Relaxed point defects in K2NiP2 (Cmcm)

Each is one defect in a periodic cell, named by the atoms that it adds and removes. Nearby atoms may have rearranged, and its site needn't be the most stable one. Unless it was free, the lattice is the bulk crystal's, which may come from another functional.

One Ni vacancy (K24Ni11P24), relaxed in r2SCANh:
59
Lattice="0 0 11.1235 -9.614 -6.8367 11.1235 9.614 -6.8367 11.1235" pbc="T T T"
K 3.201 -3.951 6.94
P -1.082 -1.279 6.931
K -3.193 -3.901 6.967
P 1.085 -1.401 7.015
Ni 0.022 -0.031 8.429
P -4.287 -5.472 9.724
P -2.12 -5.475 9.719
P 2.092 -5.459 9.747
P 4.26 -5.44 9.747
K -0.031 -2.865 9.744
Ni -3.208 -6.837 11.124
Ni 3.187 -6.837 11.124
P 0.984 -0.831 12.019
K -0.031 -5.695 12.518
K 6.408 -5.742 12.488
K -3.132 -3.898 12.496
K 3.098 -3.854 12.496
P -1.008 -1.469 12.52
K -6.256 -5.563 12.551
Ni -3.203 -6.823 13.914
Ni 3.187 -6.84 13.886
K 0.004 -7.996 15.291
K 6.408 -8.015 15.267
K -6.395 -7.937 15.263
P -2.11 -5.467 15.312
P 2.112 -5.462 15.276
P 4.282 -5.487 15.28
P -4.278 -5.441 15.306
K 0.002 -2.884 15.327
Ni -9.505 -6.837 16.685
Ni -3.209 -6.837 16.685
Ni 3.185 -6.837 16.685
K 0.002 -10.789 18.044
P -4.278 -8.233 18.064
P -2.11 -8.207 18.058
P 2.112 -8.211 18.095
P 4.282 -8.187 18.09
K -6.395 -5.737 18.108
K 0.004 -5.678 18.08
K 6.408 -5.658 18.103
Ni -3.203 -6.85 19.457
Ni 3.187 -6.833 19.485
K -6.256 -8.111 20.82
P -1.008 -12.204 20.851
K -3.132 -9.776 20.875
K 3.098 -9.82 20.875
K -0.031 -7.979 20.852
K 6.408 -7.932 20.882
P 0.984 -12.842 21.352
K -0.031 -10.808 23.627
P -4.287 -8.202 23.646
P 2.092 -8.215 23.624
P 4.26 -8.233 23.623
P -2.12 -8.198 23.651
Ni 0.022 -13.642 24.942
P -1.082 -12.395 26.439
P 1.085 -12.272 26.355
K -3.193 -9.772 26.404
K 3.201 -9.723 26.431
